Relaxed crystal structures

PaFeBi (F-43m), relaxed in r2SCAN:
{"group": "F-43m", "cell": {"a": 6.481}, "sites": [["Pa", "4a", 0, 0, 0], ["Fe", "4c", 0.25, 0.25, 0.25], ["Bi", "4b", 0.5, 0.5, 0.5]]}

FeThTe (F-43m), relaxed in r2SCAN:
{"group": "F-43m", "cell": {"a": 6.488}, "sites": [["Th", "4a", 0, 0, 0], ["Fe", "4c", 0.25, 0.25, 0.25], ["Te", "4b", 0.5, 0.5, 0.5]]}

FeThTe (F-43m), no spin, relaxed in r2SCAN:
{"group": "F-43m", "cell": {"a": 6.477}, "sites": [["Th", "4a", 0, 0, 0], ["Fe", "4c", 0.25, 0.25, 0.25], ["Te", "4b", 0.5, 0.5, 0.5]]}

ZrFePo (F-43m), relaxed in r2SCAN:
{"group": "F-43m", "cell": {"a": 6.201}, "sites": [["Zr", "4a", 0, 0, 0], ["Fe", "4c", 0.25, 0.25, 0.25], ["Po", "4b", 0.5, 0.5, 0.5]]}

WFeSn (F-43m), relaxed in r2SCAN:
{"group": "F-43m", "cell": {"a": 5.844}, "sites": [["W", "4a", 0, 0, 0], ["Fe", "4c", 0.25, 0.25, 0.25], ["Sn", "4b", 0.5, 0.5, 0.5]]}
